Relaxed structures: P63/mmc Co(10-10) on P21/m ZrTe3(001)

5 cells of Co(10-10) on 2 of ZrTe3(001), with [0001] along [010]; the film is strained by −0.8% and −4.0% in the plane and +2.6% along its normal. The learned potential PET-MAD placed the film on the substrate, for up to three pairs of terminations. DFT then relaxed up to 6 Å on each side of the interface, with the rest of the substrate held and the rest of the film rigid, and the same atoms of each slab alone.

The interface (Co60Te24Zr8), relaxed in r2SCAN+rVV10:
92
Lattice="3.9717 0 0 0 11.8319 0 0 0 43.2" pbc="T T F"
Te 0.996 0.997 6.536
Te 0.996 6.913 6.536
Te 0.992 3.787 6.585
Te 0.992 9.703 6.585
Zr 2.98 2.375 8.253
Zr 2.98 8.291 8.253
Te 2.979 5.337 9.397
Te 2.979 11.253 9.397
Te 0.993 2.366 10.456
Te 0.993 8.282 10.456
Zr 0.993 5.329 11.593
Zr 0.993 11.245 11.593
Te 2.979 0.789 13.332
Te 2.979 3.914 13.258
Te 2.979 6.705 13.332
Te 2.979 9.83 13.258
Te 0.993 2.373 16.633
Te 0.993 8.288 16.633
Te 0.993 5.163 16.706
Te 0.993 11.079 16.706
Zr 2.979 3.748 18.372
Zr 2.979 9.664 18.372
Te 2.946 0.789 19.516
Te 2.975 6.711 19.464
Te 0.982 9.659 20.546
Te 0.982 3.752 20.556
Zr 0.984 6.741 21.613
Zr 0.947 0.76 21.698
Te 2.97 5.239 23.247
Te 2.972 8.226 23.239
Te 2.92 2.299 23.272
Te 2.917 11.075 23.258
Co 0.925 1.702 24.899
Co 0.934 6.331 24.885
Co 0.94 8.712 25.035
Co 0.927 11.128 24.954
Co 0.923 4.022 25.191
Co 2.909 0.473 25.774
Co 2.918 7.592 25.816
Co 2.913 9.962 25.839
Co 2.906 2.808 25.874
Co 2.912 5.224 25.851
Co 0.921 0.476 27.112
Co 0.927 7.551 27.15
Co 0.918 2.826 27.214
Co 0.922 5.215 27.214
Co 0.924 9.937 27.155
Co 2.903 1.64 27.975
Co 2.905 4.022 27.98
Co 2.911 6.396 27.982
Co 2.908 8.752 27.964
Co 2.906 11.126 27.961
Co 0.919 8.757 29.349
Co 0.918 11.126 29.342
Co 0.916 1.646 29.367
Co 0.917 4.023 29.377
Co 0.92 6.397 29.379
Co 2.904 9.942 30.143
Co 2.903 0.467 30.156
Co 2.902 2.835 30.151
Co 2.904 5.208 30.155
Co 2.904 7.578 30.154
Co 0.918 0.474 31.565
Co 0.918 2.84 31.565
Co 0.918 5.207 31.565
Co 0.918 7.573 31.565
Co 0.918 9.939 31.565
Co 2.904 1.657 32.295
Co 2.904 4.024 32.295
Co 2.904 6.39 32.295
Co 2.904 8.756 32.295
Co 2.904 11.123 32.295
Co 0.918 1.657 33.757
Co 0.918 4.024 33.757
Co 0.918 6.39 33.757
Co 0.918 8.756 33.757
Co 0.918 11.123 33.757
Co 2.904 0.474 34.488
Co 2.904 2.84 34.488
Co 2.904 5.207 34.488
Co 2.904 7.573 34.488
Co 2.904 9.939 34.488
Co 0.918 0.474 35.95
Co 0.918 2.84 35.95
Co 0.918 5.207 35.95
Co 0.918 7.573 35.95
Co 0.918 9.939 35.95
Co 2.904 1.657 36.68
Co 2.904 4.024 36.68
Co 2.904 6.39 36.68
Co 2.904 8.756 36.68
Co 2.904 11.123 36.68

The strained slab of P63/mmc Co(10-10) alone (Co60), relaxed in r2SCAN+rVV10:
60
Lattice="3.9717 0 0 0 11.8319 0 0 0 25.6" pbc="T T F"
Co 0.909 1.66 7.023
Co 0.909 4.026 7.023
Co 0.909 6.393 7.023
Co 0.909 8.759 7.023
Co 0.909 11.125 7.023
Co 2.895 0.476 7.718
Co 2.895 2.843 7.718
Co 2.895 5.209 7.718
Co 2.895 7.576 7.718
Co 2.895 9.942 7.718
Co 0.909 0.477 9.132
Co 0.909 2.843 9.132
Co 0.909 5.209 9.132
Co 0.909 7.576 9.132
Co 0.909 9.942 9.132
Co 2.895 1.66 9.922
Co 2.895 4.026 9.922
Co 2.895 6.392 9.922
Co 2.895 8.759 9.922
Co 2.895 11.125 9.922
Co 0.909 1.66 11.329
Co 0.909 4.026 11.329
Co 0.909 6.392 11.329
Co 0.909 8.759 11.329
Co 0.909 11.125 11.329
Co 2.895 0.476 12.112
Co 2.895 2.843 12.112
Co 2.895 5.209 12.112
Co 2.895 7.576 12.112
Co 2.895 9.942 12.112
Co 0.909 0.476 13.531
Co 0.909 2.843 13.531
Co 0.909 5.209 13.531
Co 0.909 7.576 13.531
Co 0.909 9.942 13.531
Co 2.895 1.66 14.262
Co 2.895 4.026 14.262
Co 2.895 6.392 14.262
Co 2.895 8.759 14.262
Co 2.895 11.125 14.262
Co 0.909 1.66 15.723
Co 0.909 4.026 15.723
Co 0.909 6.392 15.723
Co 0.909 8.759 15.723
Co 0.909 11.125 15.723
Co 2.895 0.476 16.454
Co 2.895 2.843 16.454
Co 2.895 5.209 16.454
Co 2.895 7.576 16.454
Co 2.895 9.942 16.454
Co 0.909 0.476 17.916
Co 0.909 2.843 17.916
Co 0.909 5.209 17.916
Co 0.909 7.576 17.916
Co 0.909 9.942 17.916
Co 2.895 1.66 18.647
Co 2.895 4.026 18.647
Co 2.895 6.392 18.647
Co 2.895 8.759 18.647
Co 2.895 11.125 18.647
